Relaxed point defects in MgBe2Se3 (Cc)

Each is one defect in a periodic cell, named by the atoms that it adds and removes. Nearby atoms may have rearranged, and its site needn't be the most stable one. Unless it was free, the lattice is the bulk crystal's, which may come from another functional.

Be in place of one Se atom (Be17Mg8Se23, charge +1, atomic moments summing to 0.5 μB), loosely relaxed in r2SCAN:
48
Lattice="-5.3854 5.7942 6.2289 -5.3854 -5.7942 6.2289 7.8606 5.7942 6.2244" pbc="T T T"
Mg -0.978 -1.048 3.031
Se -1.952 1.235 3.726
Be 0.607 1.93 4.324
Be -5.296 -0.902 6.216
Be -2.028 4.814 6.182
Be 4.629 4.875 6.166
Mg -2.059 0.934 6.286
Be 1.349 3.125 6.259
Se 0.495 1.092 6.496
Se 0.085 4.753 6.876
Se -3.242 -1.219 7.006
Se -3.223 3.065 6.965
Se 3.421 3.207 7.034
Be -6.614 -2.667 9.14
Be -3.106 2.807 9.226
Be -3.131 6.618 9.222
Be -6.354 1.022 9.295
Be 3.519 3.037 9.308
Be 3.527 6.814 9.255
Mg 0.227 4.877 9.392
Mg -3.452 -1.53 9.614
Be 0.17 0.957 9.699
Se -4.231 1.016 9.913
Se 2.316 1.189 9.863
Se -1.034 7.045 9.937
Se -3.956 4.695 10.047
Se -0.828 -0.95 10.126
Se -7.324 -0.88 10.133
Se -7.613 2.722 10.141
Se -0.977 2.725 10.114
Se 2.336 8.497 10.107
Se 2.68 4.937 10.166
Be -4.035 4.808 12.264
Mg 2.513 1.047 12.4
Mg -4.111 1.118 12.417
Be -7.47 2.85 12.429
Be -0.839 2.87 12.406
Mg -0.826 6.876 12.439
Be 2.503 8.623 12.384
Se -1.962 4.669 13.013
Se 1.367 10.45 12.988
Se -8.349 0.917 13.219
Se -5.322 3.204 13.219
Se 1.304 3.158 13.172
Se -1.689 0.98 13.264
Se 1.58 6.77 13.253
Be -5.215 3.017 15.49
Mg -1.886 4.799 15.524

Be in place of one Se atom (Be17Mg8Se23, charge -1, atomic moments summing to 0.5 μB), loosely relaxed in r2SCAN:
48
Lattice="-5.3854 5.7942 6.2289 -5.3854 -5.7942 6.2289 7.8606 5.7942 6.2244" pbc="T T T"
Mg -1.027 -0.999 2.992
Se -2.152 1.164 3.78
Se 1.166 2.709 3.802
Be 1.258 2.819 6.142
Be 4.619 4.874 6.124
Mg -4.915 -4.033 6.159
Be -3.576 -1.47 6.19
Mg -2.286 0.782 6.317
Be -1.982 4.694 6.256
Be -5.516 -0.775 6.523
Se 6.769 4.849 6.708
Se 0.147 4.566 6.91
Se 0.273 0.949 7.007
Se -3.262 3.042 7.036
Se 3.384 3.149 7.005
Se -2.854 6.536 7.092
Mg -3.192 -1.102 8.639
Be 0.217 0.947 9.294
Be -6.342 0.959 9.342
Be -3.128 2.928 9.304
Be 3.598 2.923 9.26
Be -3.044 6.675 9.32
Be -6.412 -2.836 9.357
Be 3.607 6.787 9.358
Mg 0.364 4.73 9.45
Se -4.194 1.045 9.887
Se -0.814 -0.946 10.041
Se 2.371 1.213 9.954
Se -0.896 6.903 9.976
Se -7.534 2.662 10.116
Se -7.292 -0.955 10.221
Se -0.979 2.688 10.172
Se -4.039 4.811 10.177
Se 2.323 8.476 10.156
Se 2.848 4.825 10.377
Mg -4.173 0.973 12.406
Be 2.441 8.753 12.442
Be -7.599 2.726 12.451
Be -0.938 2.817 12.458
Be -4.205 4.815 12.45
Mg -0.933 6.79 12.48
Se -2.08 4.616 13.122
Se -5.386 3.066 13.238
Se -1.783 0.922 13.308
Se 1.135 3.212 13.335
Se 1.434 6.897 13.326
Be -5.201 2.973 15.515
Mg -1.857 4.794 15.653

Be in place of one Se atom (Be17Mg8Se23, charge -3, atomic moments summing to 0.4 μB), relaxed in r2SCAN:
48
Lattice="-5.3854 5.7942 6.2289 -5.3854 -5.7942 6.2289 7.8606 5.7942 6.2244" pbc="T T T"
Mg -1.141 -1.043 3.065
Se -2.219 1.161 3.773
Se 1.066 2.691 3.843
Mg -4.475 -3.443 5.949
Be 1.204 2.771 6.106
Be -5.243 -0.919 6.21
Be -2.057 4.723 6.213
Be 4.683 4.834 6.169
Mg -2.294 0.705 6.369
Be -3.299 -1.417 6.562
Se 0.072 4.547 6.813
Be -2.027 -2.889 6.923
Se 3.336 3.115 6.895
Se 0.286 0.937 7.043
Se -3.258 3.034 7.04
Se -2.886 6.561 7.128
Mg -3.036 -1.098 8.84
Be 3.485 2.965 9.122
Be -6.483 -2.871 9.244
Be -6.439 0.938 9.229
Be 0.226 0.969 9.327
Be -3.191 2.917 9.304
Mg 0.158 4.772 9.32
Be -3.136 6.695 9.336
Be 3.547 6.748 9.298
Se -4.29 1.069 9.911
Se -7.698 2.613 9.939
Se 2.336 1.254 9.997
Se 2.553 4.868 10.042
Se -0.976 6.945 10.001
Se -0.724 -0.934 10.144
Se -1.046 2.685 10.147
Se -7.354 -0.978 10.161
Se -4.107 4.797 10.204
Se 2.341 8.472 10.178
Mg -4.144 0.916 12.398
Be -0.886 2.807 12.448
Be -4.165 4.828 12.481
Mg -0.837 6.789 12.507
Be 2.434 8.671 12.485
Se 1.396 10.532 13.014
Se -2.039 4.631 13.12
Se 1.162 3.115 13.231
Se 1.553 6.729 13.219
Se -1.759 0.908 13.258
Se -5.195 3.017 13.356
Be -5.145 2.968 15.604
Mg -1.926 4.837 15.662
